Relaxed surfaces of BaTeSb3Th2La (P4/mmm)

Miller indices refer to the conventional cell with roughly a = 4.6 Å, c = 13.2 Å. A slab's termination, or an adsorbate's site, needn't be the most stable one. Unless it was free, the lattice is the bulk crystal's, which may come from another functional.

A (001) slab with BaTe beyond the crystal's formula (Ba2LaSb3Te2Th2), relaxed in r2SCAN:
10
Lattice="4.6187 0 0 0 4.6187 0 0 0 28.9569" pbc="T T F"
Ba 0 0 7.887
Te 2.309 2.309 8.004
Sb 0 0 11.232
Th 2.309 2.309 11.333
La 0 0 14.478
Sb 2.309 2.309 14.478
Th 2.309 2.309 17.624
Sb 0 0 17.724
Te 2.309 2.309 20.953
Ba 0 0 21.07

A (001) slab with Te2 beyond the crystal's formula (Ba2La2Sb6Te4Th4), relaxed in r2SCAN:
18
Lattice="4.6187 0 0 0 9.2374 0 0 0 28.9569" pbc="T T F"
Ba 0 0 7.692
Te 2.309 2.428 8.166
Te 2.309 6.809 8.166
Th 2.309 2.343 11.115
Th 2.309 6.895 11.115
Sb 0 0 11.225
Sb 0 4.619 11.245
La 0 0 14.464
Sb 2.309 2.309 14.478
La 0 4.619 14.493
Sb 2.309 6.928 14.478
Sb 0 0 17.712
Sb 0 4.619 17.732
Th 2.309 2.276 17.841
Th 2.309 6.961 17.841
Te 2.309 2.19 20.791
Te 2.309 7.047 20.791
Ba 0 4.619 21.264
